Relaxed surfaces of Cu3TaTe2Se2 (Cmm2)

Miller indices refer to the conventional cell with roughly a = 8.3 Å, b = 8.4 Å, c = 5.9 Å. A slab's termination, or an adsorbate's site, needn't be the most stable one. Unless it was free, the lattice is the bulk crystal's, which may come from another functional.

A (110) slab (18 Cu, 12 Se, 6 Ta and 12 Te atoms), relaxed in r2SCAN+rVV10:
48
Lattice="8.0449 0 0 0.0514 8.0447 0 0 0 32.0169" pbc="T T F"
Cu 6.024 1.867 7.642
Te 2.042 0.05 8.546
Te 6.095 4.134 8.592
Se 2.063 4.005 8.799
Se 6.108 7.963 8.876
Ta 2.073 6.002 10.136
Cu 0.079 0.035 10.196
Cu 0.104 3.942 10.196
Cu 4.048 3.995 10.176
Cu 4.063 8.031 10.204
Ta 6.075 1.986 10.257
Se 0.03 1.994 11.64
Se 4.063 6.013 11.572
Te 7.98 6.023 11.728
Te 3.927 2.012 11.787
Cu 6.136 1.998 13.123
Cu 2.141 6.011 13.072
Te 2.108 0.174 14.43
Te 6.16 4.206 14.454
Se 6.137 0.073 14.613
Se 2.141 4.091 14.589
Cu 4.145 0.037 16.008
Cu 0.093 0.078 16.01
Ta 6.153 2.068 16.022
Cu 0.164 4.043 16.008
Cu 4.129 4.089 16.007
Ta 2.151 6.086 15.995
Se 0.103 2.066 17.428
Se 4.147 6.09 17.404
Te 4.02 2.074 17.586
Te 8.058 6.093 17.563
Cu 6.228 2.078 18.945
Cu 2.222 6.103 18.894
Te 2.171 0.267 20.23
Te 6.23 4.285 20.288
Se 6.214 0.156 20.445
Se 2.214 4.164 20.377
Cu 0.186 0.158 21.841
Cu 4.196 0.169 21.813
Cu 0.265 4.102 21.821
Cu 4.172 4.102 21.821
Ta 2.234 6.163 21.76
Ta 6.237 2.146 21.881
Se 4.302 6.169 23.141
Se 0.19 2.143 23.218
Te 0.086 6.157 23.425
Te 4.145 2.14 23.471
Cu 2.354 6.214 24.374

A (010) slab (9 Cu, 6 Se, 3 Ta and 6 Te atoms), relaxed in r2SCAN+rVV10:
24
Lattice="5.6704 0 0 0 7.9906 0 0 0 27.1245" pbc="T T F"
Se 4.29 7.936 7.388
Cu 3.059 6.015 7.721
Te 1.38 2.154 9.311
Ta 2.87 0.019 9.389
Cu 0.008 7.98 9.391
Te 1.327 5.774 9.465
Se 4.27 0.033 11.395
Cu 2.837 2.013 11.447
Cu 2.913 6.018 11.493
Se 4.266 3.995 11.566
Te 1.349 1.832 13.562
Cu 0.001 4.004 13.562
Ta 2.864 3.995 13.562
Te 1.361 6.176 13.562
Se 4.266 3.995 15.559
Cu 2.913 6.018 15.632
Se 4.27 0.033 15.73
Cu 2.837 2.013 15.677
Ta 2.87 0.019 17.735
Te 1.327 5.774 17.66
Cu 0.008 7.98 17.733
Te 1.38 2.154 17.814
Cu 3.059 6.015 19.404
Se 4.29 7.936 19.736

A (110) slab (24 Cu, 16 Se, 8 Ta and 16 Te atoms), relaxed in r2SCAN+rVV10 with the first 22 atoms held:
64
Lattice="8.0449 0 0 0.0514 8.0447 0 0 0 37.7225" pbc="T T F"
Cu 4.16 0.021 16.008
Cu 0.088 0.071 16.008
Ta 6.152 2.064 16.008
Cu 0.163 4.044 16.008
Cu 4.137 4.093 16.008
Ta 2.155 6.087 16.008
Se 0.106 2.063 17.397
Se 4.154 6.085 17.397
Te 4.012 2.07 17.553
Te 8.06 6.092 17.553
Cu 6.224 2.072 18.861
Cu 2.227 6.095 18.861
Te 2.192 0.262 20.169
Te 6.24 4.284 20.169
Se 6.221 0.145 20.325
Se 2.224 4.168 20.325
Cu 0.168 0.15 21.714
Cu 4.239 0.101 21.714
Ta 6.232 2.144 21.714
Cu 0.243 4.123 21.714
Cu 4.216 4.172 21.714
Ta 2.235 6.166 21.714
Cu 6.026 1.868 7.637
Te 2.044 0.049 8.546
Te 6.098 4.134 8.589
Se 2.065 4.003 8.8
Se 6.11 7.963 8.869
Ta 2.076 6.001 10.136
Cu 0.079 0.032 10.193
Cu 0.105 3.944 10.195
Cu 4.052 3.996 10.174
Cu 4.068 8.028 10.202
Ta 6.076 1.985 10.252
Se 0.032 1.993 11.635
Se 4.066 6.011 11.573
Te 7.983 6.022 11.729
Te 3.93 2.01 11.784
Cu 6.139 1.996 13.114
Cu 2.143 6.011 13.074
Te 2.113 0.169 14.435
Te 6.162 4.205 14.446
Se 6.141 0.067 14.601
Se 2.144 4.096 14.595
Se 0.178 2.143 23.128
Se 4.233 6.165 23.121
Te 4.105 2.149 23.287
Te 0.094 6.17 23.277
Cu 6.308 2.155 24.648
Cu 2.304 6.179 24.609
Te 2.252 0.343 25.939
Te 6.31 4.36 25.993
Se 6.295 0.233 26.149
Se 2.294 4.241 26.088
Cu 0.266 0.234 27.548
Cu 4.279 0.244 27.521
Cu 0.343 4.18 27.528
Cu 4.255 4.181 27.529
Ta 2.315 6.241 27.47
Ta 6.318 2.223 27.587
Se 0.271 2.22 28.923
Se 4.381 6.246 28.853
Te 0.166 6.234 29.134
Te 4.226 2.217 29.177
Cu 2.432 6.291 30.085
